Relaxed structures from a DFT study of the aqueous equilibrium [Ni(C3H2O4)(H2O)4] + C3H2O4²⁻ ⇌ [Ni(C3H2O4)2(H2O)2]²⁻ + 2 H2O; ligand, in any protonation state: malonate

They can include metastable forms and fragments. Learned potentials proposed many of the starting structures.

A dissolved species (6 C, 12 H, 1 Ni and 12 O atoms, charge -2, triplet), relaxed in B3LYP-D4 in a continuum of water:
31
pbc="F F F"
Ni 0.742 0.009 0.524
O -0.973 0.196 1.655
C -1.238 1.192 2.403
O -0.371 1.847 3.043
C -2.682 1.641 2.451
C -3.043 2.557 1.261
O -2.174 2.768 0.362
O -4.198 3.046 1.261
H -2.891 2.192 3.379
H -3.353 0.77 2.408
O -0.286 -1.055 -0.916
C 0.099 -2.178 -1.376
O 0.683 -3.06 -0.69
C -0.107 -2.414 -2.856
C 1.006 -1.772 -3.713
O 0.956 -1.992 -4.948
O 1.896 -1.07 -3.145
H -1.061 -1.972 -3.181
H -0.132 -3.489 -3.082
O 0.171 1.796 -0.444
O 1.285 -1.775 1.501
O 2.419 -0.08 -0.744
O 1.861 1.102 1.927
H -0.714 2.122 -0.108
H 2.237 -1.819 1.68
H 1.105 1.475 2.477
H 2.188 -0.497 -1.627
H 3.124 -0.633 -0.375
H 0.047 1.643 -1.393
H 1.112 -2.421 0.749
H 2.292 1.868 1.517

A dissolved species (6 C, 10 H, 1 Ni and 11 O atoms, charge -2, triplet), relaxed in B3LYP-D4 in a continuum of water:
28
pbc="F F F"
Ni 0.565 0.07 -0.109
O -0.539 0.694 1.483
C -0.505 1.884 1.939
O 0.524 2.61 1.941
C -1.813 2.458 2.435
C -2.667 3.032 1.282
O -3.723 3.626 1.611
O -2.272 2.879 0.087
H -1.638 3.263 3.162
H -2.412 1.675 2.924
O 1.209 -0.961 -1.862
C 0.264 -1.793 -1.687
O -0.653 -1.524 -0.85
C 0.317 -3.142 -2.344
C 1.116 -4.143 -1.473
O 1.263 -5.296 -1.941
O 1.567 -3.752 -0.355
H 0.807 -3.078 -3.326
H -0.696 -3.548 -2.482
O -0.41 1.535 -1.245
O 1.529 -1.44 1.015
O 2.133 1.377 0.3
H -0.876 1.152 -2.004
H 2.452 -1.212 1.203
H 1.663 1.969 0.965
H -1.108 2.015 -0.709
H 1.56 -2.296 0.498
H 2.341 1.942 -0.461

A dissolved species (6 C, 6 H, 1 Ni and 9 O atoms, charge -2, triplet), relaxed in B3LYP-D4 in a continuum of water:
22
pbc="F F F"
Ni -0.118 -0.982 -0.304
O -0.738 0.801 -0.959
C 0.059 1.686 -1.434
O -0.34 2.757 -1.93
C 1.565 1.425 -1.355
C 2.043 0.09 -1.934
O 1.473 -0.983 -1.53
O 2.982 0.094 -2.755
H 1.83 1.416 -0.284
H 2.104 2.247 -1.837
O -1.65 -1.481 0.891
C -1.87 -0.946 2.036
O -2.79 -1.313 2.791
C -0.971 0.213 2.468
C 0.53 -0.073 2.399
O 1.006 -0.524 1.298
O 1.236 0.16 3.399
H -1.242 0.535 3.479
H -1.169 1.047 1.772
O -1.076 -2.152 -1.774
H -2.046 -2.096 -1.758
H -0.816 -1.92 -2.68

A dissolved species (6 C, 8 H, 1 Ni and 10 O atoms, charge -2, triplet), relaxed in B3LYP-D4 in a continuum of water:
25
pbc="F F F"
Ni 0.121 0.044 -0.027
O -1.707 1.062 0.35
C -1.173 1.553 1.394
O -0.082 1.059 1.82
C -1.733 2.799 2.014
C -1.137 4.059 1.337
O -1.52 5.165 1.784
O -0.312 3.907 0.387
H -1.495 2.843 3.087
H -2.826 2.836 1.894
O -0.217 -1.174 -1.723
C -0.38 -2.165 -0.944
O -0.537 -1.953 0.299
C -0.223 -3.566 -1.46
C 1.261 -4.005 -1.39
O 1.523 -5.153 -1.819
O 2.114 -3.199 -0.91
H -0.551 -3.636 -2.507
H -0.814 -4.271 -0.858
O 0.759 1.824 -0.897
O 2.049 -0.726 0.108
H 0.372 2.609 -0.408
H 2.704 -0.204 -0.381
H 1.722 1.939 -0.863
H 2.083 -1.648 -0.288

A dissolved species (6 C, 8 H, 1 Ni and 10 O atoms, charge -2, triplet), relaxed in B3LYP-D4 in a continuum of water:
25
pbc="F F F"
Ni -0.417 -0.107 0.645
O -0.557 2.566 -2.518
C -0.23 1.935 -1.488
O -0.828 0.877 -1.099
C 0.962 2.436 -0.67
C 0.699 2.625 0.826
O 0.21 1.644 1.483
O 0.996 3.719 1.353
H 1.751 1.67 -0.759
H 1.337 3.371 -1.099
O -1.171 -1.888 -0.003
C -0.64 -2.607 -0.916
O -1.078 -3.732 -1.242
C 0.572 -2.048 -1.666
C 1.725 -1.559 -0.787
O 1.465 -0.726 0.145
O 2.88 -1.972 -1.032
H 0.215 -1.173 -2.234
H 0.942 -2.795 -2.376
O -2.418 0.4 1.299
O -0.121 -1.046 2.572
H -2.395 1.204 1.844
H -0.577 -0.579 3.29
H -2.803 -0.28 1.873
H -0.52 -1.931 2.559

A dissolved species (6 C, 10 H, 1 Ni and 11 O atoms, charge -2, triplet), relaxed in B3LYP-D4 in a continuum of water:
28
pbc="F F F"
Ni 0.462 0.136 0.996
O 0.739 1.954 0.125
C 1.597 2.195 -0.791
O 1.824 3.343 -1.228
C 2.355 1.014 -1.404
C 3.059 0.091 -0.407
O 2.373 -0.399 0.553
O 4.268 -0.17 -0.584
H 3.079 1.384 -2.138
H 1.607 0.399 -1.932
O -3.341 0.251 -0.332
C -3.452 -0.403 -1.412
O -4.397 -0.272 -2.228
C -2.368 -1.442 -1.773
C -1.308 -1.554 -0.699
O -0.389 -0.673 -0.711
O -1.413 -2.458 0.174
H -1.914 -1.126 -2.724
H -2.867 -2.409 -1.935
O -1.512 0.661 1.563
O 0.204 -1.671 2.063
O 1.128 1.051 2.822
H -2.167 0.492 0.825
H -0.398 -2.14 1.407
H 1.722 0.476 3.332
H 1.033 -2.174 2.062
H -1.584 1.607 1.761
H 1.66 1.836 2.614

A dissolved species (6 C, 8 H, 1 Ni and 10 O atoms, charge -2, triplet), relaxed in B3LYP-D4 in a continuum of water:
25
pbc="F F F"
Ni -0.372 -0.121 0.67
O -0.73 2.596 -2.436
C -0.345 1.96 -1.43
O -0.908 0.889 -1.024
C 0.881 2.471 -0.668
C 0.707 2.622 0.845
O 0.277 1.618 1.509
O 1.018 3.709 1.378
H 1.68 1.727 -0.822
H 1.209 3.424 -1.097
O -1.133 -1.899 0.027
C -0.644 -2.588 -0.933
O -1.077 -3.715 -1.254
C 0.506 -1.987 -1.745
C 1.703 -1.486 -0.934
O 1.486 -0.686 0.037
O 2.849 -1.858 -1.27
H 0.095 -1.109 -2.272
H 0.845 -2.711 -2.493
O -2.345 0.324 1.454
O 0.061 -1.094 2.555
H -2.905 -0.469 1.42
H 0.097 -0.464 3.293
H -2.321 0.57 2.392
H -0.635 -1.725 2.798

A dissolved species (6 C, 6 H, 1 Ni and 9 O atoms, charge -2, singlet), relaxed in B3LYP-D4 in a continuum of water:
22
pbc="F F F"
Ni 0.686 0.794 0.485
O 0.299 -4.335 0.153
C 0.536 -3.137 0.415
O 0.788 -2.698 1.586
C 0.527 -2.112 -0.736
C 1.88 -1.416 -0.851
O 2.028 -0.245 -0.329
O 2.818 -2.001 -1.417
H 0.312 -2.629 -1.678
H -0.27 -1.38 -0.537
O 0.548 1.785 -1.091
C -0.543 2.349 -1.493
O -0.595 2.998 -2.547
C -1.79 2.171 -0.638
C -1.566 2.421 0.846
O -0.532 1.873 1.397
O -2.364 3.111 1.494
H -2.102 1.116 -0.742
H -2.6 2.807 -1.011
O 0.899 -0.22 2.087
H 0.854 -1.238 1.897
H 0.184 -0.014 2.711

A dissolved species (6 C, 6 H, 1 Ni and 9 O atoms, charge -2, singlet), relaxed in B3LYP-D4 in a continuum of water:
22
pbc="F F F"
Ni 0.745 0.868 -0.13
O -0.105 1.713 1.301
C -0.052 1.293 2.523
O -0.628 1.888 3.444
C 0.724 0.014 2.802
C 2.099 -0.039 2.152
O 2.188 0.312 0.91
O 3.083 -0.424 2.796
H 0.136 -0.818 2.374
H 0.81 -0.149 3.882
O -0.071 -1.333 -2.938
C -1.274 -1.49 -2.541
O -2.077 -2.304 -3.045
C -1.748 -0.616 -1.364
C -1.623 0.866 -1.705
O -2.489 1.402 -2.417
O -0.601 1.525 -1.27
H -1.136 -0.864 -0.484
H -2.798 -0.843 -1.146
O 1.595 0.056 -1.633
H 0.924 -0.517 -2.176
H 2.3 -0.54 -1.332

A dissolved species (6 C, 6 H, 1 Ni and 9 O atoms, charge -2, singlet), relaxed in B3LYP-D4 in a continuum of water:
22
pbc="F F F"
Ni -0.528 0.035 0.537
O -1.727 -0.942 1.583
C -1.454 -1.448 2.741
O -2.295 -2.08 3.395
C -0.041 -1.272 3.276
C 0.517 0.138 3.141
O 0.371 0.743 2.008
O 1.113 0.665 4.09
H 0.612 -1.932 2.676
H 0.011 -1.599 4.32
O -0.808 0.468 -3.276
C 0.185 1.137 -3.702
O 0.253 1.65 -4.842
C 1.402 1.351 -2.775
C 1.267 0.572 -1.485
O 1.811 -0.533 -1.337
O 0.485 1.122 -0.613
H 2.307 1.05 -3.321
H 1.466 2.429 -2.566
O -1.404 -0.671 -1.02
H -1.172 -0.193 -1.888
H -2.371 -0.693 -0.94

A dissolved species with 12 outer waters (6 C, 32 H, 1 Ni and 22 O atoms, charge -2, triplet), relaxed in B3LYP-D4 in a continuum of water:
61
pbc="F F F"
Ni 0.445 -0.284 0.188
O -0.605 -1.962 -0.361
C -0.206 -2.834 -1.203
O -0.736 -3.962 -1.327
C 0.945 -2.471 -2.136
C 2.234 -1.98 -1.481
O 2.146 -1.218 -0.459
O 3.327 -2.309 -1.99
H 1.174 -3.318 -2.792
H 0.595 -1.636 -2.768
O 0.169 0.645 -1.618
C -0.942 1.067 -2.074
O -1.051 1.684 -3.159
C -2.22 0.773 -1.287
C -2.188 1.089 0.202
O -1.193 0.711 0.894
O -3.169 1.684 0.717
H -2.391 -0.314 -1.365
H -3.066 1.283 -1.758
O 1.586 1.433 0.783
O 0.723 -1.155 2.088
H -0.085 -1.085 2.657
H 2.542 1.205 0.836
H 1.474 -0.769 2.597
H 1.284 1.671 1.69
O 4.049 0.17 0.762
H 3.448 -0.471 0.296
H 4.663 0.439 0.054
O -1.64 -1.193 3.48
H -2.135 -0.342 3.507
H -2.08 -1.694 2.749
O 4.837 0.131 -2.084
H 4.05 0.693 -2.282
H 4.454 -0.768 -2.011
O 0.035 2.041 2.95
H 0.1 1.474 3.732
H -0.591 1.571 2.351
O 3.003 -0.19 3.341
H 2.851 0.678 3.746
H 3.528 0.002 2.535
O -3.167 1.177 3.43
H -4.085 0.971 3.66
H -3.19 1.404 2.466
O 2.569 1.649 -2.54
H 1.757 1.262 -2.138
H 2.263 1.862 -3.447
O -2.515 -5.046 0.434
H -1.853 -4.654 -0.194
H -1.995 -5.612 1.024
O 1.039 2.144 -4.842
H 0.275 1.94 -4.239
H 1.049 1.421 -5.486
O -2.748 -2.372 1.261
H -1.995 -2.176 0.65
H -2.83 -3.345 1.174
O -5.33 2.599 -0.69
H -5.849 3.083 -0.031
H -4.543 2.267 -0.193
O 0.428 3.687 -0.459
H 0.874 2.898 -0.083
H 0.486 4.352 0.242

A dissolved species with 12 outer waters (6 C, 32 H, 1 Ni and 22 O atoms, charge -2, triplet), relaxed in B3LYP-D4 in a continuum of water:
61
pbc="F F F"
Ni -0.127 0.355 0.357
O -1.2 -1.271 -0.328
C -0.821 -2.03 -1.276
O -1.327 -3.162 -1.483
C 0.282 -1.538 -2.204
C 1.602 -1.215 -1.505
O 1.575 -0.443 -0.492
O 2.654 -1.705 -1.973
H 0.457 -2.269 -2.999
H -0.07 -0.597 -2.657
O -0.603 1.465 -1.303
C -1.768 1.839 -1.623
O -2.025 2.379 -2.734
C -2.93 1.608 -0.656
C -2.617 1.909 0.806
O -1.7 1.223 1.369
O -3.277 2.794 1.396
H -3.179 0.536 -0.729
H -3.8 2.188 -0.981
O 1.06 2.006 1.013
O 0.21 -0.792 2.09
H 0.517 -1.709 1.879
H 1.974 1.677 1.175
H 0.857 -0.421 2.734
H 0.726 2.292 1.891
O 1.968 0.478 3.811
H 1.352 1.238 3.804
H 2.574 0.621 3.053
O 5.241 -1.11 -1.465
H 5.602 -1.895 -1.025
H 4.272 -1.302 -1.576
O -0.265 2.249 3.459
H -0.753 3.081 3.64
H -0.884 1.778 2.849
O -4.496 3.233 -3.517
H -3.605 2.919 -3.22
H -4.356 3.544 -4.423
O 0.919 -3.342 1.442
H 0.042 -3.791 1.337
H 1.369 -3.826 2.15
O 5.722 1.088 0.07
H 5.681 1.87 -0.5
H 5.582 0.316 -0.538
O -0.017 2.136 -4.584
H -0.416 2.409 -5.423
H -0.74 2.239 -3.916
O 3.351 0.548 1.359
H 2.889 0.029 0.66
H 4.21 0.821 0.957
O -2.964 -1.996 1.626
H -2.662 -1.507 2.405
H -2.362 -1.697 0.9
O -1.592 -4.383 0.989
H -1.578 -4.061 0.058
H -2.134 -3.696 1.433
O -2.178 4.291 3.426
H -2.782 4.272 4.184
H -2.612 3.724 2.74
O 0.078 -5.111 -2.814
H -0.432 -4.396 -2.361
H -0.494 -5.89 -2.759

A dissolved species with 12 outer waters (6 C, 34 H, 1 Ni and 23 O atoms, charge -2, triplet), relaxed in B3LYP-D4 in a continuum of water:
64
pbc="F F F"
Ni 0.981 -0.957 0.06
O 0.647 -2.155 1.69
C 0.111 -1.84 2.805
O 0.182 -2.572 3.815
C -0.696 -0.549 2.891
C -0.066 0.703 2.297
O 0.347 0.68 1.095
O -0.018 1.74 3.006
H -0.977 -0.363 3.932
H -1.62 -0.724 2.313
O -2.858 1.149 -3.036
C -1.915 0.321 -3.062
O -0.71 0.627 -3.339
C -2.209 -1.156 -2.775
C -1.116 -1.781 -1.923
O -0.925 -1.262 -0.773
O -0.436 -2.733 -2.387
H -2.277 -1.68 -3.739
H -3.173 -1.25 -2.26
O 2.931 -0.589 0.794
O 1.41 0.311 -1.558
O 1.791 -2.602 -1.001
H 3.162 0.38 0.829
H 0.635 0.412 -2.154
H 1.972 -3.345 -0.376
H 3.598 -0.992 0.219
H 2.105 -0.105 -2.12
H 0.995 -2.863 -1.543
O 2.031 -4.375 1.08
H 1.528 -3.631 1.499
H 2.894 -4.381 1.522
O 0.264 3.139 -3.037
H 1.167 3.081 -3.384
H -0.14 2.254 -3.234
O 3.112 -1.242 -3.079
H 2.877 -1.897 -2.389
H 2.38 -1.324 -3.735
O -5.098 0.351 -1.528
H -4.43 0.645 -2.185
H -4.532 0.155 -0.751
O -0.713 -1.829 6.292
H -0.657 -2.641 6.817
H -0.406 -2.094 5.39
O -2.713 2.703 -0.627
H -1.756 2.904 -0.49
H -2.755 2.312 -1.523
O 3.619 2.01 0.928
H 3.776 2.34 0.03
H 2.914 2.605 1.296
O -3.05 0.142 0.442
H -2.89 1.078 0.181
H -2.31 -0.351 0.023
O -0.002 3.072 -0.291
H 0.226 3.051 -1.25
H 0.188 2.178 0.073
O 1.637 3.641 1.9
H 1.155 3.737 1.052
H 1.065 2.991 2.38
O 0.783 -1.39 -4.63
H 0.404 -2.105 -4.083
H 0.313 -0.6 -4.278
O -0.999 1.932 5.558
H -0.653 1.848 4.636
H -1.099 2.885 5.695

A dissolved species with 12 outer waters (6 C, 34 H, 1 Ni and 23 O atoms, charge -2, triplet), relaxed in B3LYP-D4 in a continuum of water:
64
pbc="F F F"
Ni 1.144 -0.763 0.07
O 0.84 -1.763 1.835
C 0.439 -1.328 2.966
O 0.49 -2.019 4.006
C -0.185 0.064 3.052
C 0.446 1.149 2.196
O 0.491 0.973 0.934
O 0.879 2.193 2.741
H -0.218 0.379 4.1
H -1.222 -0.052 2.695
O -2.973 1.247 -2.947
C -1.937 0.536 -2.814
O -0.762 1 -2.865
C -2.128 -0.971 -2.609
C -0.995 -1.602 -1.821
O -0.785 -1.139 -0.652
O -0.308 -2.52 -2.339
H -2.209 -1.44 -3.601
H -3.074 -1.142 -2.076
O 3.11 -0.293 0.701
O 1.549 0.29 -1.695
O 1.881 -2.522 -0.85
H 3.211 0.687 0.863
H 0.727 0.455 -2.222
H 1.98 -3.244 -0.181
H 3.758 -0.508 0.013
H 2.178 -0.199 -2.267
H 1.095 -2.748 -1.42
O -0.164 -1.09 6.496
H -0.355 -1.89 7.006
H 0.054 -1.418 5.588
O 1.134 2.434 5.463
H 1.028 2.344 4.485
H 1.534 3.307 5.586
O 1.924 -4.172 1.321
H 2.789 -4.264 1.748
H 1.529 -3.348 1.707
O -5.454 0.209 -2.763
H -4.54 0.592 -2.849
H -6.047 0.975 -2.758
O -2.949 2.754 -0.539
H -3.084 2.361 -1.427
H -1.991 2.971 -0.542
O -2.823 0.205 0.659
H -2.853 1.117 0.292
H -2.076 -0.233 0.19
O 1.156 -1.98 -4.675
H 0.544 -2.183 -3.937
H 1.997 -1.79 -4.215
O 3.331 -1.458 -2.902
H 3.067 -2.006 -2.129
H 4.295 -1.373 -2.863
O -0.136 2.9 -0.882
H -0.342 2.346 -1.668
H 0.102 2.239 -0.187
O -5.194 -0.949 -0.209
H -4.347 -0.553 0.105
H -5.329 -0.552 -1.098
O 3.292 2.364 1.213
H 3.062 2.825 0.37
H 2.488 2.461 1.766
O 2.519 3.623 -1.151
H 1.553 3.411 -1.125
H 2.863 3.099 -1.89
